Relaxed surfaces of Th2Rh2In (P4/mbm)

Miller indices refer to the conventional cell with roughly a = 7.6 Å, c = 3.9 Å. A slab's termination, or an adsorbate's site, needn't be the most stable one. Unless it was free, the lattice is the bulk crystal's, which may come from another functional.

A (001) slab (4 In, 8 Rh and 8 Th atoms), relaxed in RPBE:
20
Lattice="7.8641 0 0 0 7.8641 0 0 0 23.2478" pbc="T T F"
In 4.141 3.869 7.848
Rh 4.635 1.009 8.188
Rh 6.95 4.727 8.28
Th 2.634 1.351 9.764
Th 6.5 2.528 9.807
Th 1.254 5.285 9.76
Th 5.328 6.572 9.758
Rh 1.042 2.877 11.495
Rh 2.876 6.792 11.49
In 3.948 3.958 11.598
In 0.016 7.838 11.65
Rh 4.974 1.055 11.753
Rh 6.808 5.004 11.758
Th 2.568 1.404 13.441
Th 6.566 2.581 13.484
Th 1.396 5.224 13.489
Th 5.186 6.511 13.487
Rh 3.018 7.069 14.968
Rh 0.703 2.923 15.06
In 0.209 0.063 15.4

A (001) slab with C added as an adsorbate (1 C, 4 In, 8 Rh and 8 Th atoms), relaxed in RPBE with the first 13 atoms held:
21
Lattice="7.8641 0 0 0 7.8641 0 0 0 23.2478" pbc="T T F"
In 4.141 3.869 6.598
Rh 4.635 1.009 6.938
Rh 6.95 4.727 7.03
Th 2.634 1.351 8.514
Th 1.254 5.285 8.51
Th 5.328 6.572 8.508
Th 6.5 2.528 8.557
Rh 1.042 2.877 10.245
Rh 2.876 6.792 10.24
In 3.948 3.958 10.348
In 0.016 7.838 10.4
Rh 4.974 1.055 10.503
Rh 6.808 5.004 10.508
Th 6.291 2.746 12.327
Th 2.733 1.654 12.357
Th 1.636 5.064 12.436
Th 5.055 6.275 12.376
C 4.003 3.961 12.659
Rh 0.612 2.904 13.847
Rh 2.939 7.205 13.784
In 0.155 0.085 13.94
